Relaxed structures: Au(111) on WO3(001) (monoclinic tungsten trioxide structure)

The metal film is strained to fit the substrate, and the learned potential PET-MAD placed it. DFT then relaxed the substrate's upper half and the film's two nearest planes, with the rest of the film rigid.

The substrate's slab alone (96 O and 32 W atoms), relaxed in r2SCAN+rVV10:
128
Lattice="7.2767 7.4324 0 -7.2767 7.4324 0 0 0 36.8842" pbc="T T F"
O 2.495 3.862 5.516
O -1.732 7.724 5.5
O 5.544 7.724 5.5
O 2.495 11.294 5.516
O 0.349 3.53 7.195
W 2.249 3.606 7.164
O -6.833 7.631 7.166
W -1.467 7.596 7.158
O 0.443 7.631 7.166
W 5.81 7.596 7.158
O 0.349 10.962 7.195
W 2.249 11.039 7.164
O -1.263 5.604 7.262
O -4.841 9.203 7.266
O 2.436 9.203 7.266
O -1.263 13.036 7.262
O -1.581 1.956 7.661
O -5.284 5.554 7.687
O 1.993 5.554 7.687
O -3.275 7.247 7.718
O 4.001 7.247 7.718
O -1.582 9.389 7.661
O -3.218 3.915 7.767
O -3.219 11.347 7.767
W -1.361 3.893 7.898
W -5.13 7.356 7.901
W 2.147 7.356 7.901
W -1.361 11.325 7.898
O 1.942 3.378 9.484
O -1.122 7.292 9.467
O 6.154 7.292 9.467
O 1.942 10.81 9.484
O -1.061 4.09 9.584
O -5.382 7.621 9.588
O 1.895 7.621 9.588
O -1.061 11.522 9.584
O -1.064 1.935 11.239
O -3.168 3.466 11.165
W 2.243 3.537 11.184
O -4.784 5.518 11.187
O 2.492 5.518 11.187
W -1.348 7.587 11.164
W 5.929 7.587 11.164
O -3.206 7.716 11.188
O 4.07 7.716 11.188
O -1.064 9.367 11.239
O -3.168 10.898 11.165
W 2.243 10.969 11.184
O -1.672 5.664 11.728
W -4.99 7.246 11.736
W 2.287 7.247 11.736
O -5.231 9.245 11.741
O 2.046 9.245 11.741
O -1.672 13.096 11.728
W -1.389 3.876 11.767
O 0.48 4.001 11.773
O -6.862 7.172 11.783
O 0.415 7.172 11.783
W -1.389 11.308 11.767
O 0.48 11.433 11.773
O -1.644 3.509 13.427
O -4.668 7.055 13.41
O 2.609 7.055 13.41
O -1.644 10.941 13.427
O 2.61 3.924 13.506
O -1.642 7.81 13.523
O 5.634 7.81 13.523
O 2.61 11.356 13.506
O -6.721 7.691 15.139
O 0.556 7.691 15.139
O 0.486 3.425 15.156
W 2.348 3.56 15.166
O -1.078 5.612 15.191
W -1.31 7.61 15.194
W 5.966 7.61 15.194
O -4.635 9.203 15.21
O 2.641 9.204 15.21
O 0.486 10.858 15.157
W 2.348 10.993 15.166
O -1.078 13.044 15.191
O -5.246 5.5 15.687
O 2.03 5.5 15.687
O -3.1 7.144 15.748
O 4.177 7.144 15.748
O -1.522 1.904 15.751
W -1.282 3.886 15.751
O -3.141 3.964 15.77
W -4.954 7.281 15.766
W 2.323 7.281 15.766
O -1.522 9.337 15.751
W -1.282 11.319 15.751
O -3.141 11.396 15.771
O 2.03 3.371 17.348
O -0.91 7.213 17.337
O 6.367 7.212 17.337
O 2.03 10.804 17.348
O -0.971 4.039 17.45
O -5.192 7.577 17.461
O 2.084 7.577 17.461
O -0.97 11.471 17.451
W 2.343 3.596 19.029
W -1.176 7.467 19.023
W 6.1 7.467 19.022
W 2.343 11.028 19.029
O -1.023 1.835 19.248
O -3.081 3.48 19.164
O -4.734 5.472 19.242
O 2.543 5.472 19.241
O -3.03 7.57 19.179
O 4.247 7.57 19.179
O -1.023 9.267 19.249
O -3.081 10.912 19.163
O -1.459 5.622 19.671
O -5.029 9.257 19.673
O 2.248 9.257 19.673
O -1.459 13.055 19.67
W -1.274 3.786 19.777
O 0.623 3.852 19.757
O -6.748 7.197 19.768
O 0.529 7.197 19.768
W -4.848 7.333 19.766
W 2.429 7.333 19.766
W -1.274 11.219 19.777
O 0.623 11.284 19.757
O -1.533 3.529 21.422
O -4.556 7.156 21.415
O 2.721 7.156 21.414
O -1.534 10.961 21.421

The substrate's slab alone (96 O and 32 W atoms), relaxed in r2SCAN+rVV10:
128
Lattice="7.2767 7.4324 0 -7.2767 7.4324 0 0 0 36.8842" pbc="T T F"
O 2.495 3.862 5.516
O -1.732 7.724 5.5
O 5.544 7.724 5.5
O 2.495 11.294 5.516
O 0.349 3.53 7.195
W 2.249 3.606 7.164
O -6.833 7.631 7.166
W -1.467 7.596 7.158
O 0.443 7.631 7.166
W 5.81 7.596 7.158
O 0.349 10.962 7.195
W 2.249 11.039 7.164
O -1.263 5.604 7.262
O -4.841 9.203 7.266
O 2.436 9.203 7.266
O -1.263 13.036 7.262
O -1.581 1.956 7.661
O -5.284 5.554 7.687
O 1.993 5.554 7.687
O -3.275 7.247 7.718
O 4.001 7.247 7.718
O -1.582 9.389 7.661
O -3.218 3.915 7.767
O -3.219 11.347 7.767
W -1.361 3.893 7.898
W -5.13 7.356 7.901
W 2.147 7.356 7.901
W -1.361 11.325 7.898
O 1.942 3.378 9.484
O -1.122 7.292 9.467
O 6.154 7.292 9.467
O 1.942 10.81 9.484
O -1.061 4.09 9.584
O -5.382 7.621 9.588
O 1.895 7.621 9.588
O -1.061 11.522 9.584
O -1.064 1.935 11.239
O -3.168 3.466 11.165
W 2.243 3.537 11.184
O -4.784 5.518 11.187
O 2.492 5.518 11.187
W -1.348 7.587 11.164
W 5.929 7.587 11.164
O -3.206 7.716 11.188
O 4.07 7.716 11.188
O -1.064 9.367 11.239
O -3.168 10.898 11.165
W 2.243 10.969 11.184
O -1.672 5.664 11.728
W -4.99 7.246 11.736
W 2.287 7.247 11.736
O -5.231 9.245 11.741
O 2.046 9.245 11.741
O -1.672 13.096 11.728
W -1.389 3.876 11.767
O 0.48 4.001 11.773
O -6.862 7.172 11.783
O 0.415 7.172 11.783
W -1.389 11.308 11.767
O 0.48 11.433 11.773
O -1.644 3.509 13.427
O -4.668 7.055 13.41
O 2.609 7.055 13.41
O -1.644 10.941 13.427
O 2.61 3.924 13.506
O -1.642 7.81 13.523
O 5.634 7.81 13.523
O 2.61 11.356 13.506
O 0.488 3.432 15.16
W 2.36 3.556 15.167
O -1.079 5.62 15.189
W -1.319 7.62 15.197
W 5.958 7.62 15.197
O -6.724 7.692 15.15
O 0.552 7.692 15.15
O -4.637 9.2 15.204
O 2.639 9.2 15.204
O 0.488 10.864 15.16
W 2.36 10.988 15.167
O -1.079 13.052 15.189
O -1.524 1.914 15.747
W -1.272 3.897 15.747
O -5.244 5.497 15.695
O 2.032 5.497 15.695
O -3.103 7.148 15.744
O 4.174 7.148 15.744
O -1.524 9.347 15.747
W -1.272 11.329 15.747
O -3.14 3.966 15.768
W -4.961 7.276 15.769
W 2.316 7.276 15.769
O -3.14 11.398 15.768
O 2.029 3.342 17.349
O -0.926 7.241 17.345
O 6.35 7.241 17.345
O 2.029 10.774 17.349
O -0.972 4.06 17.448
O -0.972 11.492 17.448
O -5.185 7.573 17.466
O 2.091 7.573 17.466
W 2.331 3.537 19.035
W -1.175 7.514 19.031
W 6.101 7.514 19.031
W 2.331 10.969 19.035
O -1.021 1.882 19.237
O -3.087 3.521 19.162
O -3.031 7.621 19.218
O 4.246 7.621 19.218
O -1.021 9.314 19.237
O -3.087 10.953 19.162
O -4.724 5.477 19.276
O 2.552 5.477 19.276
O 0.621 3.906 19.738
O -1.466 5.665 19.672
O -5.043 9.262 19.67
O 2.234 9.262 19.67
O 0.621 11.338 19.738
O -1.466 13.097 19.672
W -1.279 3.833 19.767
O -6.749 7.236 19.767
O 0.527 7.236 19.767
W -4.838 7.266 19.776
W 2.439 7.266 19.776
W -1.279 11.265 19.767
O -1.527 3.564 21.413
O -4.573 7.142 21.435
O 2.704 7.142 21.435
O -1.527 10.996 21.413

The strained film alone (60 Au atoms), relaxed in r2SCAN+rVV10:
60
Lattice="7.2767 7.4324 0 -7.2767 7.4324 0 0 0 36.8842" pbc="T T F"
Au -2.736 3.752 23.656
Au 0.175 3.752 23.656
Au 3.086 3.752 23.656
Au -4.191 6.229 23.656
Au -1.28 6.229 23.656
Au 1.63 6.229 23.656
Au 4.541 6.229 23.656
Au -5.646 8.707 23.656
Au -2.736 8.707 23.656
Au 0.175 8.707 23.656
Au 3.086 8.707 23.656
Au 5.996 8.707 23.656
Au -1.28 11.184 23.656
Au 1.63 11.184 23.656
Au 0.175 13.662 23.656
Au 0.175 2.087 26.072
Au -4.191 4.564 26.072
Au -1.281 4.564 26.072
Au 1.63 4.564 26.072
Au -5.647 7.042 26.072
Au -2.736 7.042 26.072
Au 0.175 7.042 26.072
Au 3.085 7.042 26.072
Au 5.996 7.042 26.072
Au -4.191 9.519 26.072
Au -1.281 9.519 26.072
Au 1.63 9.519 26.072
Au 4.541 9.519 26.072
Au -2.736 11.997 26.072
Au 0.175 11.997 26.072
Au 0.178 0.427 28.428
Au -1.277 2.905 28.428
Au 1.633 2.905 28.428
Au -2.733 5.382 28.428
Au 0.178 5.382 28.428
Au 3.089 5.382 28.428
Au -4.188 7.86 28.428
Au -1.278 7.86 28.428
Au 1.633 7.86 28.428
Au 4.544 7.86 28.428
Au -2.733 10.337 28.428
Au 0.178 10.337 28.428
Au 3.089 10.337 28.428
Au -1.278 12.815 28.428
Au 1.633 12.815 28.428
Au -2.733 3.731 30.795
Au 0.178 3.731 30.795
Au 3.089 3.731 30.795
Au -4.188 6.208 30.795
Au -1.277 6.208 30.795
Au 1.633 6.208 30.795
Au 4.544 6.208 30.795
Au -5.643 8.686 30.795
Au -2.733 8.686 30.795
Au 0.178 8.686 30.795
Au 3.089 8.686 30.795
Au 5.999 8.686 30.795
Au -1.277 11.163 30.795
Au 1.633 11.163 30.795
Au 0.178 13.64 30.795
